Relaxed structures: Fm-3m SrF2(111) on P-3m1 Ac2O3(0001)

1 cell of SrF2(111) on 1 of Ac2O3(0001), with [1-10] along [11-20]; the film is strained by +0.1% and +0.1% in the plane and +0.1% along its normal. The learned potential PET-MAD placed the film on the substrate, for up to three pairs of terminations. DFT then relaxed up to 6 Å on each side of the interface, with the rest of the substrate held and the rest of the film rigid, and the same atoms of each slab alone.

The interface (6 Ac, 12 F, 9 O and 6 Sr atoms), relaxed in r2SCAN+rVV10:
33
Lattice="4.0848 0 0 -2.0424 3.5375 0 0 0 50.4" pbc="T T F"
O -0.008 2.362 6.903
Ac 2.034 1.182 7.406
O 4.076 0.004 8.975
Ac -0.004 2.357 10.405
O 2.044 1.18 11.112
O 0 2.358 12.883
Ac 2.042 1.179 13.576
O 0 0 15.106
Ac 0 2.358 16.637
O 2.042 1.179 17.33
O 0.001 2.358 19.146
Ac 2.043 1.179 19.84
O -2.039 3.535 21.353
Ac 0.006 2.354 22.881
O 2.047 1.176 23.575
F 0.006 2.354 25.396
Sr 2.049 1.175 26.163
F -2.036 3.533 26.986
F 2.05 1.174 28.655
Sr -2.034 3.532 29.481
F 0.009 2.353 30.306
F -2.033 3.532 31.974
Sr 0.009 2.353 32.808
F 2.051 1.173 33.642
F 0.009 2.353 35.31
Sr 2.051 1.173 36.144
F -2.033 3.532 36.978
F 2.051 1.173 38.646
Sr -2.035 3.532 39.481
F 0.01 2.354 40.32
F -2.03 3.532 41.958
Sr 0.011 2.352 42.796
F 2.056 1.175 43.61

The strained slab of Fm-3m SrF2(111) alone (12 F and 6 Sr atoms), relaxed in r2SCAN+rVV10:
18
Lattice="4.0848 0 0 -2.0424 3.5375 0 0 0 32" pbc="T T F"
F 0.026 2.34 6.865
Sr 2.066 1.161 7.679
F -2.018 3.521 8.518
F 2.064 1.165 10.155
Sr -2.022 3.524 10.995
F 0.022 2.346 11.831
F -2.021 3.526 13.499
Sr 0.022 2.346 14.333
F 2.064 1.167 15.167
F 0.022 2.346 16.835
Sr 2.064 1.167 17.669
F -2.021 3.526 18.503
F 2.064 1.167 20.171
Sr -2.023 3.526 21.006
F 0.023 2.348 21.845
F -2.017 3.526 23.483
Sr 0.024 2.346 24.321
F 2.068 1.169 25.135
